Relaxed structures: CdO

Hydrostatic pressure was applied to CdO. The atoms and the lattice relaxed at each pressure.

CdO (Pm-3m), unstable to distortion according to a learned potential, relaxed in vdW-DF-cx (Quantum ESPRESSO):
{"group": "Pm-3m", "cell": {"a": 2.889}, "sites": [["Cd", "1a", 0, 0, 0], ["O", "1b", 0.5, 0.5, 0.5]]}

CdO (Pm-3m), unstable to distortion according to a learned potential, relaxed in r2SCAN-L (VASP):
{"group": "Pm-3m", "cell": {"a": 2.914}, "sites": [["Cd", "1a", 0, 0, 0], ["O", "1b", 0.5, 0.5, 0.5]]}

CdO (Pm-3m), unstable to distortion according to a learned potential, relaxed in HSE06 (VASP):
{"group": "Pm-3m", "cell": {"a": 2.896}, "sites": [["Cd", "1a", 0, 0, 0], ["O", "1b", 0.5, 0.5, 0.5]]}

CdO (Pm-3m), unstable to distortion according to a learned potential, relaxed in M06-SX (VASP):
{"group": "Pm-3m", "cell": {"a": 2.893}, "sites": [["Cd", "1a", 0, 0, 0], ["O", "1b", 0.5, 0.5, 0.5]]}

CdO (Pm-3m), unstable to distortion according to a learned potential, relaxed in LDA (SIESTA):
{"group": "Pm-3m", "cell": {"a": 2.841}, "sites": [["Cd", "1a", 0, 0, 0], ["O", "1b", 0.5, 0.5, 0.5]]}

CdO (Pm-3m), at 3 GPa, relaxed in r2SCAN (VASP):
{"group": "Pm-3m", "cell": {"a": 2.882}, "sites": [["Cd", "1a", 0, 0, 0], ["O", "1b", 0.5, 0.5, 0.5]]}

CdO (Pm-3m), at 3 GPa, relaxed in PBEsol (VASP):
{"group": "Pm-3m", "cell": {"a": 2.873}, "sites": [["Cd", "1a", 0, 0, 0], ["O", "1b", 0.5, 0.5, 0.5]]}

CdO (Pm-3m), at 3 GPa, relaxed in vdW-DF-cx (Quantum ESPRESSO):
{"group": "Pm-3m", "cell": {"a": 2.871}, "sites": [["Cd", "1a", 0, 0, 0], ["O", "1b", 0.5, 0.5, 0.5]]}

CdO (Pm-3m), at 3 GPa, relaxed in r2SCAN-L (VASP):
{"group": "Pm-3m", "cell": {"a": 2.894}, "sites": [["Cd", "1a", 0, 0, 0], ["O", "1b", 0.5, 0.5, 0.5]]}

CdO (Pm-3m), at 3 GPa, relaxed in HSE06 (VASP):
{"group": "Pm-3m", "cell": {"a": 2.878}, "sites": [["Cd", "1a", 0, 0, 0], ["O", "1b", 0.5, 0.5, 0.5]]}

CdO (Pm-3m), at 3 GPa, relaxed in M06-SX (VASP):
{"group": "Pm-3m", "cell": {"a": 2.876}, "sites": [["Cd", "1a", 0, 0, 0], ["O", "1b", 0.5, 0.5, 0.5]]}

CdO (Pm-3m), at 3 GPa, relaxed in LDA (SIESTA):
{"group": "Pm-3m", "cell": {"a": 2.827}, "sites": [["Cd", "1a", 0, 0, 0], ["O", "1b", 0.5, 0.5, 0.5]]}

CdO (Pm-3m), at 6 GPa, relaxed in r2SCAN (VASP):
{"group": "Pm-3m", "cell": {"a": 2.865}, "sites": [["Cd", "1a", 0, 0, 0], ["O", "1b", 0.5, 0.5, 0.5]]}

CdO (Pm-3m), at 6 GPa, relaxed in PBEsol (VASP):
{"group": "Pm-3m", "cell": {"a": 2.856}, "sites": [["Cd", "1a", 0, 0, 0], ["O", "1b", 0.5, 0.5, 0.5]]}

CdO (Pm-3m), at 6 GPa, relaxed in vdW-DF-cx (Quantum ESPRESSO):
{"group": "Pm-3m", "cell": {"a": 2.855}, "sites": [["Cd", "1a", 0, 0, 0], ["O", "1b", 0.5, 0.5, 0.5]]}

CdO (Pm-3m), at 6 GPa, relaxed in r2SCAN-L (VASP):
{"group": "Pm-3m", "cell": {"a": 2.876}, "sites": [["Cd", "1a", 0, 0, 0], ["O", "1b", 0.5, 0.5, 0.5]]}

CdO (Pm-3m), at 6 GPa, relaxed in HSE06 (VASP):
{"group": "Pm-3m", "cell": {"a": 2.861}, "sites": [["Cd", "1a", 0, 0, 0], ["O", "1b", 0.5, 0.5, 0.5]]}

CdO (Pm-3m), at 6 GPa, relaxed in M06-SX (VASP):
{"group": "Pm-3m", "cell": {"a": 2.86}, "sites": [["Cd", "1a", 0, 0, 0], ["O", "1b", 0.5, 0.5, 0.5]]}

CdO (Pm-3m), at 6 GPa, relaxed in LDA (SIESTA):
{"group": "Pm-3m", "cell": {"a": 2.814}, "sites": [["Cd", "1a", 0, 0, 0], ["O", "1b", 0.5, 0.5, 0.5]]}

CdO (Pm-3m), at 12 GPa, relaxed in r2SCAN (VASP):
{"group": "Pm-3m", "cell": {"a": 2.836}, "sites": [["Cd", "1a", 0, 0, 0], ["O", "1b", 0.5, 0.5, 0.5]]}

CdO (Pm-3m), at 12 GPa, relaxed in PBEsol (VASP):
{"group": "Pm-3m", "cell": {"a": 2.827}, "sites": [["Cd", "1a", 0, 0, 0], ["O", "1b", 0.5, 0.5, 0.5]]}

CdO (Pm-3m), at 12 GPa, relaxed in vdW-DF-cx (Quantum ESPRESSO):
{"group": "Pm-3m", "cell": {"a": 2.825}, "sites": [["Cd", "1a", 0, 0, 0], ["O", "1b", 0.5, 0.5, 0.5]]}

CdO (Pm-3m), at 12 GPa, relaxed in r2SCAN-L (VASP):
{"group": "Pm-3m", "cell": {"a": 2.845}, "sites": [["Cd", "1a", 0, 0, 0], ["O", "1b", 0.5, 0.5, 0.5]]}

CdO (Pm-3m), at 12 GPa, relaxed in HSE06 (VASP):
{"group": "Pm-3m", "cell": {"a": 2.832}, "sites": [["Cd", "1a", 0, 0, 0], ["O", "1b", 0.5, 0.5, 0.5]]}

CdO (Pm-3m), at 12 GPa, relaxed in M06-SX (VASP):
{"group": "Pm-3m", "cell": {"a": 2.832}, "sites": [["Cd", "1a", 0, 0, 0], ["O", "1b", 0.5, 0.5, 0.5]]}

CdO (Pm-3m), at 12 GPa, relaxed in LDA (SIESTA):
{"group": "Pm-3m", "cell": {"a": 2.786}, "sites": [["Cd", "1a", 0, 0, 0], ["O", "1b", 0.5, 0.5, 0.5]]}
